Relaxed structures: Pm-3n Mo3Si(100) on Pm-3m TiRu(100)

2 cells of Mo3Si(100) on 5 of TiRu(100), with [01-1] along [012]; the film is strained by −0.8% and −0.8% in the plane and +0.5% along its normal. The learned potential PET-MAD placed the film on the substrate, for up to three pairs of terminations. DFT then relaxed up to 6 Å on each side of the interface, with the rest of the substrate held and the rest of the film rigid, and the same atoms of each slab alone.

The interface (30 Mo, 20 Ru, 10 Si and 20 Ti atoms), relaxed in r2SCAN+rVV10:
80
Lattice="3.0636 6.1272 0 -6.1272 3.0636 0 0 0 35.84" pbc="T T F"
Ti -6.125 3.066 6.561
Ti -3.061 3.066 6.561
Ti 0.002 3.066 6.561
Ti -3.061 6.13 6.561
Ti 0.002 6.13 6.561
Ru -1.531 1.528 7.974
Ru -4.595 4.591 7.974
Ru -1.531 4.591 7.974
Ru 1.532 4.591 7.974
Ru -1.531 7.655 7.974
Ti 0.001 0 9.562
Ti -3.063 3.063 9.562
Ti 0.001 3.063 9.562
Ti -3.063 6.127 9.562
Ti 0.001 6.127 9.562
Ru -1.531 1.531 11.07
Ru -4.595 4.594 11.07
Ru -1.531 4.594 11.07
Ru 1.533 4.594 11.07
Ru -1.531 7.658 11.07
Ti -3.065 3.055 12.561
Ti 0.008 3.075 12.594
Ti -3.065 6.131 12.644
Ti -0.005 6.131 12.619
Ti 3.062 6.124 12.621
Ru -1.512 1.528 14.078
Ru -4.587 4.595 14.109
Ru -1.52 4.593 14.129
Ru -1.568 7.638 14.104
Ru 1.551 4.603 14.159
Ti -3.017 3.002 15.481
Ti 0.06 3.094 15.609
Ti -0.018 0.129 15.741
Ti -0.049 6.137 15.675
Ti -3.124 6.013 15.858
Ru -1.892 7.717 17.036
Ru -1.554 1.655 17.07
Ru -1.293 4.422 17.253
Ru 1.535 4.841 17.356
Ru -3.775 3.788 17.609
Mo 0.825 2.442 18.164
Mo -0.352 6.633 18.442
Mo -1.718 2.67 19.648
Si 0.253 4.502 19.649
Mo 2.173 6.502 19.587
Mo -2.442 4.986 19.727
Mo -3.157 7.233 19.658
Si -4.375 2.982 19.756
Mo 0.995 2.275 20.743
Mo -0.464 6.85 20.854
Si -1.25 1.507 22.041
Mo -3.209 3.425 22.104
Mo -0.879 4.201 22.09
Mo 1.387 4.952 22.072
Si -2.824 6.107 22.085
Mo -2.402 8.772 22.097
Mo 1.019 2.282 23.27
Mo -0.501 6.861 23.305
Mo -1.655 2.658 24.514
Si -4.336 3.039 24.514
Si 0.259 4.571 24.514
Mo -2.421 4.954 24.515
Mo 2.174 6.486 24.515
Mo -3.187 7.253 24.514
Mo 1.026 2.272 25.765
Mo -0.506 6.868 25.765
Si -1.272 1.508 26.916
Mo -3.193 3.42 26.907
Mo -0.886 4.187 26.907
Mo 1.403 4.951 26.907
Si -2.804 6.103 26.916
Mo -2.418 8.783 26.907
Mo 1.027 2.274 28.343
Mo -0.505 6.869 28.343
Mo -1.667 2.692 29.182
Mo -2.405 4.916 29.18
Mo 2.19 6.448 29.18
Mo -3.199 7.287 29.182
Si -4.336 3.039 29.295
Si 0.26 4.571 29.295

The strained slab of Pm-3n Mo3Si(100) alone (30 Mo and 10 Si atoms), relaxed in r2SCAN+rVV10:
40
Lattice="3.0636 6.1272 0 -6.1272 3.0636 0 0 0 24" pbc="T T F"
Mo 1.013 2.304 6.598
Mo -0.506 6.906 6.594
Si -4.341 3.045 7.558
Si 0.254 4.578 7.558
Mo -1.644 2.62 7.655
Mo -3.18 7.216 7.652
Mo -2.423 4.945 7.87
Mo 2.179 6.476 7.876
Mo 1.024 2.274 8.923
Mo -0.509 6.87 8.919
Mo -3.209 3.398 10.134
Mo -0.86 4.181 10.133
Mo 1.386 4.93 10.135
Mo -2.391 8.777 10.135
Si -1.277 1.515 10.179
Si -2.808 6.111 10.176
Mo 1.03 2.254 11.412
Mo -0.502 6.849 11.411
Mo -1.651 2.64 12.602
Si -4.332 3.021 12.602
Si 0.263 4.553 12.602
Mo -2.417 4.937 12.603
Mo 2.178 6.468 12.603
Mo -3.183 7.236 12.602
Mo 1.03 2.255 13.853
Mo -0.501 6.85 13.853
Si -1.268 1.49 15.004
Mo -3.189 3.402 14.995
Mo -0.882 4.17 14.995
Mo 1.407 4.934 14.995
Si -2.8 6.085 15.004
Mo -2.414 8.765 14.995
Mo 1.031 2.256 16.431
Mo -0.501 6.851 16.431
Mo -1.663 2.674 17.27
Mo -2.401 4.898 17.269
Mo 2.195 6.43 17.269
Mo -3.195 7.269 17.27
Si -4.332 3.021 17.383
Si 0.264 4.553 17.383

The interface (30 Mo, 20 Ru, 10 Si and 20 Ti atoms), relaxed in r2SCAN+rVV10:
80
Lattice="3.0636 6.1272 0 -6.1272 3.0636 0 0 0 38.4" pbc="T T F"
Ti -6.125 3.066 7.509
Ti -3.061 3.066 7.509
Ti 0.002 3.066 7.509
Ti -3.061 6.13 7.509
Ti 0.002 6.13 7.509
Ru -1.531 1.528 8.922
Ru -4.595 4.591 8.922
Ru -1.531 4.591 8.922
Ru 1.532 4.591 8.922
Ru -1.531 7.655 8.922
Ti 0.001 0 10.51
Ti -3.063 3.063 10.51
Ti 0.001 3.063 10.51
Ti -3.063 6.127 10.51
Ti 0.001 6.127 10.51
Ru -1.531 1.531 12.018
Ru -4.595 4.594 12.018
Ru -1.531 4.594 12.018
Ru 1.533 4.594 12.018
Ru -1.531 7.658 12.018
Ti -3.062 3.065 13.573
Ti 0.003 3.062 13.594
Ti -3.064 6.127 13.601
Ti -0.003 6.128 13.594
Ti 3.062 6.125 13.574
Ru -1.533 1.532 15.011
Ru -4.591 4.603 15.043
Ru -1.538 7.652 15.043
Ru -1.533 4.597 15.073
Ru 1.53 4.594 15.074
Ti -3.031 3.086 16.619
Ti 3.027 6.108 16.622
Ti 0.009 3.097 16.697
Ti -3.066 6.129 16.737
Ti -0.015 6.092 16.695
Ru -1.538 1.531 17.9
Ru -4.671 4.54 17.988
Ru -1.459 7.721 17.986
Ru -1.551 4.611 18.173
Ru 1.545 4.58 18.176
Si -4.615 3.074 19.998
Mo -0.377 1.934 20.127
Si -0.014 4.61 20.101
Mo 0.342 7.284 20.128
Mo -4.205 5.72 20.205
Mo -1.961 6.555 20.195
Mo -2.343 3.82 21.08
Mo 2.31 5.395 21.081
Si -1.549 1.545 22.47
Mo 0.37 3.475 22.492
Mo -4.982 4.208 22.5
Mo -0.405 5.742 22.498
Si -3.08 6.141 22.522
Mo -1.181 8.072 22.493
Mo -2.31 3.833 23.63
Mo 2.274 5.384 23.631
Mo -0.401 1.926 24.91
Si -4.612 3.076 24.91
Si -0.017 4.608 24.91
Mo -4.231 5.757 24.909
Mo -1.932 6.522 24.91
Mo 0.364 7.288 24.909
Mo -2.315 3.843 26.113
Mo 2.281 5.375 26.113
Si -1.546 1.547 27.345
Mo -4.993 4.221 27.343
Mo -0.397 5.753 27.343
Si -3.078 6.142 27.345
Mo 0.366 3.462 27.351
Mo -1.166 8.057 27.351
Mo -2.314 3.844 28.588
Mo 2.282 5.376 28.588
Mo -0.404 1.941 29.727
Mo -4.232 5.768 29.727
Mo -1.936 6.536 29.727
Mo 0.363 7.3 29.727
Si -4.614 3.086 29.891
Si -0.018 4.618 29.891
Mo -2.276 3.745 30.92
Mo 2.32 5.277 30.92

The strained slab of Pm-3n Mo3Si(100) alone (30 Mo and 10 Si atoms), relaxed in r2SCAN+rVV10:
40
Lattice="3.0636 6.1272 0 -6.1272 3.0636 0 0 0 24" pbc="T T F"
Si -4.623 3.084 6.567
Si -0.027 4.616 6.567
Mo -0.367 1.944 6.662
Mo -4.284 5.752 6.659
Mo -1.898 6.54 6.662
Mo 0.312 7.284 6.659
Mo -2.326 3.849 7.495
Mo 2.27 5.381 7.495
Si -1.559 1.55 8.973
Mo 0.35 3.481 8.987
Mo -5 4.215 8.997
Mo -0.404 5.746 8.997
Si -3.091 6.146 8.973
Mo -1.182 8.077 8.987
Mo -2.324 3.848 10.1
Mo 2.271 5.379 10.1
Mo -0.41 1.931 11.388
Si -4.621 3.081 11.388
Si -0.026 4.613 11.388
Mo -4.24 5.761 11.388
Mo -1.941 6.527 11.388
Mo 0.355 7.293 11.388
Mo -2.324 3.848 12.592
Mo 2.272 5.38 12.592
Si -1.555 1.552 13.823
Mo 0.357 3.466 13.829
Mo -5.002 4.226 13.822
Mo -0.406 5.758 13.822
Si -3.087 6.147 13.823
Mo -1.175 8.062 13.829
Mo -2.323 3.849 15.067
Mo 2.273 5.381 15.067
Mo -0.413 1.945 16.206
Mo -4.241 5.773 16.206
Mo -1.945 6.541 16.206
Mo 0.354 7.304 16.206
Si -4.623 3.091 16.369
Si -0.027 4.623 16.369
Mo -2.285 3.75 17.399
Mo 2.311 5.282 17.399

The interface (30 Mo, 20 Ru, 10 Si and 20 Ti atoms), relaxed in r2SCAN+rVV10:
80
Lattice="3.0636 6.1272 0 -6.1272 3.0636 0 0 0 35.84" pbc="T T F"
Ru -1.532 1.531 6.557
Ru -4.595 4.595 6.557
Ru -1.532 4.595 6.557
Ru 1.532 4.595 6.557
Ru -1.532 7.658 6.557
Ti -3.065 3.061 7.788
Ti -0.001 3.061 7.788
Ti -3.065 6.125 7.788
Ti -0.001 6.125 7.788
Ti 3.062 6.125 7.788
Ru -1.532 1.531 9.436
Ru -4.596 4.595 9.436
Ru -1.532 4.595 9.436
Ru 1.532 4.595 9.436
Ru -1.532 7.658 9.436
Ti -3.065 3.063 10.897
Ti -0.002 3.063 10.897
Ti -3.065 6.126 10.897
Ti -0.002 6.126 10.897
Ti 3.062 6.126 10.897
Ru -1.537 1.52 12.472
Ru -4.594 4.598 12.475
Ru -1.549 4.585 12.474
Ru 1.522 4.6 12.469
Ru -1.537 7.654 12.452
Ti -3.05 3.026 13.975
Ti -6.107 3.101 13.961
Ti -0.015 3.062 13.993
Ti -0.021 6.09 13.953
Ti -3.09 6.154 13.974
Ru -1.568 7.639 15.413
Ru -1.48 1.423 15.53
Ru -1.676 4.476 15.525
Ru 1.448 4.705 15.51
Ru -4.462 4.76 15.532
Ti -0.432 5.825 16.983
Ti -5.47 3.388 17.058
Ti -3.036 2.339 17.183
Ti -0.235 3.023 17.224
Ti -3.288 6.76 17.16
Mo -2.629 4.63 18.347
Mo 1.713 6.362 18.357
Si -1.896 2.476 19.599
Mo 0.766 2.065 19.677
Mo -4.617 2.832 19.71
Mo 0.02 4.373 19.681
Mo -0.82 6.672 19.665
Si -3.477 7.059 19.759
Mo -2.686 4.743 20.84
Mo 1.889 6.304 20.859
Mo -3.056 2.078 22.082
Mo -0.799 2.829 22.099
Mo 1.537 3.612 22.132
Si -4.996 3.993 22.093
Si -0.4 5.519 22.085
Mo -2.336 7.429 22.139
Mo -2.691 4.741 23.318
Mo 1.893 6.298 23.323
Mo 0.75 2.074 24.541
Si -1.931 2.455 24.541
Mo -4.612 2.839 24.541
Mo -0.016 4.37 24.541
Mo -0.782 6.67 24.541
Si -3.463 7.05 24.541
Mo -2.696 4.752 25.792
Mo 1.9 6.284 25.792
Mo -3.077 2.072 26.934
Mo -0.788 2.836 26.934
Mo 1.519 3.604 26.934
Si -4.994 3.988 26.942
Si -0.399 5.519 26.942
Mo -2.319 7.431 26.934
Mo -2.695 4.753 28.37
Mo 1.9 6.285 28.37
Mo 0.738 2.108 29.209
Mo -4.595 2.8 29.207
Mo 0 4.332 29.207
Mo -0.794 6.703 29.209
Si -1.931 2.455 29.322
Si -3.462 7.051 29.322
